Relaxed structures: Pnma Rb2ZnCl4(010) on Pm-3m Sr3BiN(110)

1 cell of Rb2ZnCl4(010) on 3 of Sr3BiN(110), with [100] along [1-11]; the film is strained by +1.3% and −2.1% in the plane and +0.5% along its normal. The learned potential PET-MAD placed the film on the substrate, for up to three pairs of terminations. DFT then relaxed up to 6 Å on each side of the interface, with the rest of the substrate held and the rest of the film rigid, and the same atoms of each slab alone.

The interface (18 Bi, 48 Cl, 18 N, 24 Rb, 54 Sr and 12 Zn atoms), relaxed in r2SCAN+rVV10:
174
Lattice="5.2091 7.3668 0 -10.4183 7.3668 0 0 0 57.6" pbc="T T F"
Sr -2.604 2.093 6.797
Sr -7.814 9.46 6.797
Sr -2.605 9.46 6.797
Sr -5.206 7.148 8.12
Sr 0.003 7.148 8.12
Sr -5.206 14.515 8.12
N -7.817 7.582 8.19
N -2.608 7.582 8.19
N 2.601 7.582 8.19
Bi 0.001 3.574 8.328
Bi -5.208 10.941 8.328
Bi 0.001 10.941 8.328
Sr -2.602 5.397 9.856
Sr 2.607 5.397 9.856
Sr -2.602 12.764 9.856
Sr -7.813 9.079 10.206
Sr -2.604 9.079 10.206
Sr 2.605 9.079 10.206
Bi 0 0 11.883
Sr -5.209 3.683 11.883
N -2.605 3.683 11.883
Sr 0 3.683 11.883
N 2.605 3.683 11.883
Bi -5.209 7.367 11.883
Bi 0 7.367 11.883
Sr -5.209 11.05 11.883
N -2.605 11.05 11.883
Sr -2.605 1.842 13.725
Sr -7.814 5.525 13.725
Sr -2.605 5.525 13.725
Sr 2.605 5.525 13.725
Sr -7.814 9.209 13.725
Sr -2.605 9.209 13.725
Sr 0 0 15.566
Bi -5.209 3.683 15.566
Bi 0 3.683 15.566
N -7.814 7.367 15.566
Sr -5.209 7.367 15.566
N -2.605 7.367 15.566
Sr 0 7.367 15.566
N 2.605 7.367 15.566
Bi -5.209 11.05 15.566
Sr -2.605 1.842 17.408
Sr -7.814 5.525 17.408
Sr -2.605 5.525 17.408
Sr 2.605 5.525 17.408
Sr -7.814 9.209 17.408
Sr -2.605 9.209 17.408
Bi 0 0 19.25
Sr -5.209 3.683 19.25
N -2.605 3.683 19.25
Sr 0 3.683 19.25
N 2.605 3.683 19.25
Bi -5.209 7.367 19.25
Bi 0 7.367 19.25
Sr -5.209 11.05 19.25
N -2.605 11.05 19.25
Sr -2.605 1.842 21.092
Sr -7.814 5.525 21.092
Sr -2.605 5.525 21.092
Sr 2.605 5.525 21.092
Sr -7.814 9.209 21.092
Sr -2.605 9.209 21.092
Bi 0.025 3.588 22.905
Sr -10.412 7.363 22.937
Sr -5.189 7.381 22.942
N -2.596 7.386 22.909
Sr 0.017 7.441 22.903
N 2.628 7.363 22.926
Bi -5.2 11.005 22.937
Bi 0.013 11.031 22.899
N -7.802 7.344 22.978
Sr -2.464 5.393 24.579
Sr 2.516 5.382 24.611
Sr -2.571 12.748 24.623
Sr -2.59 9.05 24.919
Sr -7.792 9.043 24.996
Sr 2.662 9.023 24.967
Bi -0.022 7.292 26.427
N -2.533 3.826 26.471
Sr 0.126 10.872 26.473
Sr -5.225 10.976 26.524
N 2.612 3.863 26.57
Bi -5.13 7.338 26.609
Sr 0.02 3.391 26.711
N -2.536 11.174 26.678
Bi -5.172 14.548 26.69
Sr -7.67 5.729 28.05
Sr -2.598 5.549 28.057
Sr 2.476 5.694 28.095
Rb -2.044 9.157 29.05
Cl -4.624 3.749 29.482
Cl -0.205 4.591 29.562
Rb -6.15 8.843 30.257
Cl 2.9 4.229 30.941
Cl 1.855 7.594 30.871
Cl -7.265 5.883 31.081
Zn -5.108 5.147 31.204
Cl -3.51 6.74 31.199
Zn 1.062 5.527 31.256
Rb -5.285 13.744 31.259
Rb -1.967 3.009 31.649
Cl 0.962 1.577 32.749
Cl -4.575 10.704 32.731
Cl -4.915 3.804 32.991
Cl -0.045 5.324 33.14
Cl 3.93 6.486 34.394
Rb 0.96 8.211 34.507
Zn -0.197 1.088 34.641
Zn -4.348 9.421 34.574
Rb 2.557 3.618 34.736
Cl -5.834 7.742 34.655
Rb -2.311 12.348 34.736
Rb -3.034 5.808 34.762
Cl -2.179 8.872 34.823
Cl -1.712 2.734 34.943
Cl -4.856 3.658 36.394
Cl -0.26 5.935 36.395
Cl -9.302 8.406 36.465
Cl -4.708 10.687 36.461
Rb -1.083 3.171 38.213
Cl 2.297 4.167 38.213
Zn -5.15 4.955 38.214
Cl -7.362 5.481 38.215
Zn 1.064 6.077 38.213
Cl -3.756 6.702 38.211
Cl 2.24 7.976 38.209
Rb -6.522 8.597 38.214
Rb -1.958 9.331 38.213
Rb -5.465 13.365 38.216
Cl -4.852 3.657 40.032
Cl -0.255 5.935 40.034
Cl -9.297 8.404 39.968
Cl -4.7 10.682 39.963
Zn -0.204 0.901 41.785
Cl -1.437 2.809 41.784
Rb 1.944 3.805 41.785
Rb -3.038 5.747 41.783
Cl 3.824 6.37 41.785
Cl -5.804 7.643 41.783
Rb 1.114 8.345 41.783
Cl -2.194 8.863 41.787
Zn -4.407 9.387 41.785
Rb -2.394 12.379 41.785
Cl -4.856 3.658 43.534
Cl -0.26 5.935 43.535
Cl -9.302 8.406 43.605
Cl -4.708 10.687 43.601
Cl 2.39 4.172 45.174
Cl -7.392 5.566 45.19
Rb -0.894 3.086 45.32
Zn -5.205 4.984 45.324
Zn 1.113 6.039 45.32
Cl -3.695 6.646 45.297
Cl 2.173 8.018 45.298
Rb -2.109 9.473 45.316
Rb -6.487 8.613 45.354
Rb -5.455 13.407 45.355
Cl -9.284 8.475 47.126
Cl -4.653 10.722 47.123
Cl -5.133 3.789 47.248
Cl -0.027 5.697 47.249
Rb -2.983 5.753 48.509
Rb 1.102 8.382 48.517
Cl 3.755 6.483 48.639
Cl -5.662 7.618 48.642
Cl -1.541 2.849 48.906
Cl -2.115 8.786 48.906
Zn -0.233 0.999 48.989
Zn -4.296 9.399 48.985
Rb -7.708 10.762 48.974
Rb -3.015 12.969 48.979
Cl -9.224 8.304 50.683
Cl -4.832 10.722 50.68

The strained slab of Pnma Rb2ZnCl4(010) alone (48 Cl, 24 Rb and 12 Zn atoms), relaxed in r2SCAN+rVV10:
84
Lattice="5.2091 7.3668 0 -10.4183 7.3668 0 0 0 34.56" pbc="T T F"
Cl -4.67 3.525 6.594
Cl -0.254 5.928 6.596
Rb -1.782 3.497 8.301
Zn -5.188 4.852 8.293
Zn 1.172 5.876 8.294
Rb -1.237 8.636 8.313
Cl 2.488 4.037 8.382
Cl -7.36 5.479 8.384
Cl -3.805 6.626 8.632
Cl 2.387 7.771 8.631
Rb -6.481 8.506 8.767
Rb -5.369 13.237 8.774
Cl -9.443 8.552 10.032
Cl -4.327 10.466 10.027
Cl -4.827 3.533 10.159
Cl -0.187 5.776 10.161
Rb -2.991 5.644 11.929
Rb 1.188 8.213 11.926
Zn -0.171 0.849 11.959
Rb 1.843 3.798 11.97
Cl 3.974 6.236 11.98
Cl -5.785 7.618 11.977
Zn -4.267 9.274 11.956
Rb -2.165 12.163 11.966
Cl -1.453 2.716 12.105
Cl -2.081 8.688 12.101
Cl -4.773 3.572 13.677
Cl -0.176 5.849 13.678
Cl -9.218 8.321 13.747
Cl -4.624 10.602 13.744
Rb -1 3.085 15.496
Cl 2.38 4.082 15.495
Zn -5.067 4.87 15.497
Cl -7.279 5.395 15.497
Zn 1.147 5.991 15.495
Cl -3.672 6.616 15.494
Cl 2.323 7.891 15.492
Rb -6.438 8.511 15.497
Rb -1.875 9.245 15.495
Rb -5.381 13.279 15.499
Cl -4.617 10.596 17.246
Cl -4.769 3.572 17.314
Cl -0.172 5.849 17.316
Cl -9.213 8.318 17.25
Zn -0.121 0.815 19.068
Cl -1.354 2.724 19.066
Rb 2.028 3.72 19.067
Rb -2.955 5.662 19.065
Cl 3.908 6.285 19.067
Cl -5.721 7.557 19.066
Rb 1.198 8.259 19.066
Cl -2.111 8.777 19.069
Zn -4.324 9.302 19.067
Rb -2.311 12.293 19.068
Cl -4.773 3.572 20.817
Cl -0.176 5.849 20.818
Cl -9.218 8.321 20.887
Cl -4.624 10.602 20.884
Cl 2.473 4.086 22.456
Cl -7.309 5.48 22.472
Rb -0.811 3 22.603
Zn -5.121 4.899 22.607
Zn 1.196 5.954 22.603
Cl -3.612 6.561 22.579
Cl 2.256 7.933 22.58
Rb -6.403 8.527 22.637
Rb -2.026 9.388 22.599
Rb -5.372 13.322 22.638
Cl -9.2 8.389 24.408
Cl -4.57 10.636 24.406
Cl -5.05 3.703 24.53
Cl 0.056 5.611 24.532
Rb -2.899 5.668 25.792
Rb 1.185 8.296 25.8
Cl 3.839 6.398 25.922
Cl -5.578 7.532 25.925
Cl -1.458 2.764 26.189
Cl -2.032 8.701 26.189
Zn -0.149 0.913 26.271
Zn -4.213 9.313 26.268
Rb -7.625 10.677 26.257
Rb -2.931 12.883 26.261
Cl -9.141 8.218 27.966
Cl -4.749 10.636 27.963
